Relaxed surfaces of Hf3Ge (P42/n)

Miller indices refer to the conventional cell with roughly a = 10.9 Å, c = 5.4 Å. A slab's termination, or an adsorbate's site, needn't be the most stable one. Unless it was free, the lattice is the bulk crystal's, which may come from another functional.

A (201) slab (24 Ge and 72 Hf atoms), relaxed in r2SCAN:
96
Lattice="10.9359 0 0 0 15.3936 0 0 0 26.7509" pbc="T T F"
Hf 9.715 11.814 7.723
Hf 3.607 9.855 7.786
Hf 6.601 11.363 8.015
Hf 0.512 9.257 8.22
Hf 3.996 12.889 8.218
Hf 10.194 1.131 8.429
Hf 7.891 14.195 8.427
Hf 2.519 7.045 8.693
Hf 6.19 8.244 8.814
Ge 8.661 9.638 8.866
Ge 4.935 5.848 9.039
Hf 4.91 0.237 9.206
Ge 3.079 2.249 9.189
Ge 10.485 13.851 9.266
Ge 7.582 1.366 9.375
Hf 8.975 3.896 9.419
Ge 0.481 5.339 9.506
Hf 1.599 11.845 9.541
Hf 5.596 3.26 9.853
Hf 9.475 7.261 10.017
Hf 1.748 15.304 9.974
Ge 5.967 13.145 10.058
Ge 2.321 9.315 10.226
Hf 4.773 10.695 10.315
Hf 8.51 12.147 10.483
Hf 0.606 2.621 10.555
Hf 2.957 4.704 10.661
Hf 7.031 5.868 10.999
Hf 10.538 9.889 11.038
Hf 9.653 0.231 11.224
Hf 4.351 7.656 11.187
Hf 7.3 9.175 11.438
Hf 3.611 13.611 11.421
Hf 1.199 7.247 11.619
Hf 6.641 15.198 11.705
Hf 3.904 1.492 11.801
Hf 0.38 13.012 11.94
Hf 7.821 2.785 12.008
Hf 10.129 4.929 11.983
Hf 2.441 10.734 12.531
Hf 6.235 12.093 12.682
Ge 8.639 13.546 12.838
Hf 5.062 4.173 12.871
Ge 4.992 9.664 12.98
Hf 1.501 0.307 13.12
Ge 10.377 2.262 13.103
Hf 9.17 7.6 13.144
Ge 3.193 6.136 13.177
Hf 1.766 3.693 13.607
Ge 7.743 5.157 13.574
Ge 0.559 9.031 13.648
Hf 9.435 10.986 13.631
Ge 5.944 1.629 13.771
Hf 5.873 7.12 13.88
Ge 2.297 13.14 13.913
Hf 4.701 14.593 14.069
Hf 8.495 0.558 14.22
Hf 3.114 8.507 14.743
Hf 0.807 6.363 14.768
Hf 10.556 13.674 14.811
Hf 7.032 9.801 14.95
Hf 4.295 11.488 15.046
Hf 9.737 4.046 15.132
Hf 3.636 2.118 15.313
Hf 7.325 13.075 15.33
Hf 1.283 11.062 15.527
Hf 6.584 3.637 15.564
Hf 0.398 1.403 15.713
Hf 3.905 5.424 15.752
Hf 7.979 6.588 16.09
Hf 10.33 8.671 16.196
Hf 2.426 14.539 16.268
Hf 6.162 0.597 16.436
Ge 8.615 1.978 16.525
Hf 1.461 4.031 16.734
Ge 4.969 13.541 16.693
Hf 9.188 11.382 16.777
Hf 5.339 8.033 16.898
Ge 10.455 5.953 17.245
Hf 9.337 14.841 17.21
Hf 1.961 7.396 17.332
Ge 3.354 9.927 17.376
Hf 6.026 11.056 17.545
Ge 0.451 12.835 17.485
Ge 7.857 9.043 17.562
Ge 6.001 5.445 17.712
Ge 2.275 1.654 17.885
Hf 4.746 3.048 17.937
Hf 8.417 4.247 18.058
Hf 0.742 10.162 18.321
Hf 3.045 12.491 18.323
Hf 10.424 2.035 18.531
Hf 6.94 13.797 18.533
Hf 4.335 15.323 18.736
Hf 7.329 1.437 18.965
Hf 1.221 14.872 19.028

A (121) slab (24 Ge and 72 Hf atoms), relaxed in r2SCAN:
96
Lattice="12.2039 0 0 4.8087 14.6233 0 0 0 26.078" pbc="T T F"
Ge 2.711 0.508 7.558
Hf 11.889 7.883 7.668
Ge 13.628 5.774 7.798
Hf 9.792 13.679 7.952
Hf 0.066 0.15 8.32
Hf 8.796 7.569 8.338
Hf 10.918 5.186 8.483
Hf 7.387 12.306 8.531
Hf 1.705 3.033 8.564
Hf 10.084 10.593 8.689
Ge 15.285 12.678 8.762
Hf 3.845 5.132 9.021
Ge 9.175 3.188 9.123
Hf 4.594 2.136 9.193
Hf 12.346 12.409 9.208
Hf 14.743 7.862 9.404
Hf 7.084 4.959 9.5
Ge 12.648 9.696 9.588
Hf 9.369 0.415 9.692
Hf 5.644 7.693 9.667
Hf 4.966 10.86 9.729
Ge 6.557 0.263 9.838
Hf 2.349 0.348 10.302
Hf 11.662 2.391 10.332
Hf 10.817 7.735 10.367
Hf 13.048 5.412 10.648
Hf 8.051 9.834 10.593
Hf 9.513 12.855 10.857
Ge 8.087 7.116 10.968
Hf 14.441 11.235 11.092
Hf 16.611 13.714 11.117
Ge 5.18 3.857 11.22
Ge 6.839 12.306 11.223
Hf 7.569 2.449 11.286
Hf 9.773 4.904 11.306
Ge 3.874 9.014 11.498
Hf 2.547 3.152 11.596
Hf 11.182 10.675 11.812
Hf 3.922 6.286 11.917
Hf 4.916 1.061 12.122
Hf 13.36 8.363 12.1
Hf 12.598 13.747 12.107
Ge 0.685 1.198 12.521
Hf 6.226 8.382 12.718
Hf 9.975 1.114 12.755
Hf 7.011 5.329 12.759
Ge 11.584 6.386 12.793
Hf 4.961 11.195 12.923
Hf 9.465 8.14 13.155
Hf 11.846 3.597 13.323
Ge 15.046 12.949 13.285
Hf 7.415 14.005 13.319
Hf 8.2 10.952 13.36
Ge 8.933 3.514 13.557
Hf 4.702 3.651 13.956
Hf 14.032 5.588 13.971
Hf 13.27 10.972 13.978
Hf 10.504 13.049 14.161
Hf 3.245 8.66 14.266
Hf 7.07 1.559 14.482
Ge 10.552 10.321 14.58
Hf 2.049 2.263 14.792
Hf 16.857 14.431 14.772
Ge 4.437 0.854 14.858
Ge 7.588 7.029 14.855
Hf 10.019 5.621 14.961
Hf 12.189 8.1 14.986
Ge 6.339 12.219 15.11
Hf 4.913 6.48 15.221
Hf 13.582 13.923 15.429
Hf 6.375 9.501 15.485
Hf 10.16 2.321 15.746
Hf 15.813 11.599 15.711
Hf 7.269 4.363 15.776
Ge 3.06 4.449 16.24
Hf 9.46 8.475 16.349
Hf 12.452 4.296 16.386
Hf 8.782 11.642 16.411
Ge 13.982 9.639 16.49
Hf 7.342 14.376 16.578
Hf 11.887 11.473 16.674
Hf 5.023 2.575 16.885
Hf 14.284 6.926 16.87
Ge 12.646 1.524 16.955
Hf 10.581 14.202 17.057
Ge 11.345 6.657 17.316
Hf 4.342 8.741 17.389
Hf 7.912 1.678 17.514
Hf 7.039 7.029 17.547
Hf 15.712 14.149 17.595
Hf 5.63 11.766 17.74
Hf 9.551 4.562 17.758
Hf 4.634 5.656 18.126
Ge 13.002 13.561 18.28
Hf 14.741 11.452 18.41
Ge 6.906 4.203 18.52
